Relaxed crystal structures

CuHgTeI (R3m), relaxed in r2SCAN+rVV10:
{"group": "R3m", "cell": {"a": 4.491, "c": 21.644}, "sites": [["Hg", "3a", 0, 0, 0], ["I", "3a", 0, 0, 0.1392], ["Cu", "3a", 0, 0, 0.5089], ["Te", "3a", 0, 0, 0.6255]]}

InSnTeI (Pmn21), relaxed in r2SCAN+rVV10:
{"group": "Pmn2_1", "cell": {"a": 4.463, "b": 12.51, "c": 4.864}, "sites": [["Sn", "2a", 0, 0.1266, 0.08], ["Te", "2a", 0, 0.8945, -0.0127], ["In", "2a", 0, 0.6601, 0.4366], ["I", "2a", 0, 0.3977, 0.47]]}

Ge2SbTe2I3 (R3m), relaxed in r2SCAN+rVV10:
{"group": "R3m", "cell": {"a": 4.231, "c": 51.9}, "sites": [["I", "3a", 0, 0, 0], ["Ge", "3a", 0, 0, 0.367], ["Te", "3a", 0, 0, 0.7334], ["Ge", "3a", 0, 0, 0.0992], ["I", "3a", 0, 0, 0.4668], ["Te", "3a", 0, 0, 0.8634], ["Sb", "3a", 0, 0, 0.2293], ["I", "3a", 0, 0, 0.6024]]}

Sn3Te2I2 (R-3m), relaxed in r2SCAN:
{"group": "R-3m", "cell": {"a": 4.513, "c": 43.939}, "sites": [["Sn", "3a", 0, 0, 0], ["Sn", "6c", 0, 0, 0.4171], ["Te", "6c", 0, 0, 0.2913], ["I", "6c", 0, 0, 0.1262]]}

TeI (C2/m), relaxed in r2SCAN+rVV10:
{"group": "C2/m", "cell": {"a": 15.623, "b": 4.199, "c": 12.374, "beta": 130.25}, "sites": [["Te", "4i", 0.3814, 0, 0.1834], ["Te", "4i", 0.7381, 0, 0.1567], ["I", "4i", 1.0309, 0, 0.1877], ["I", "4i", 0.8355, 0, 0.4404]]}
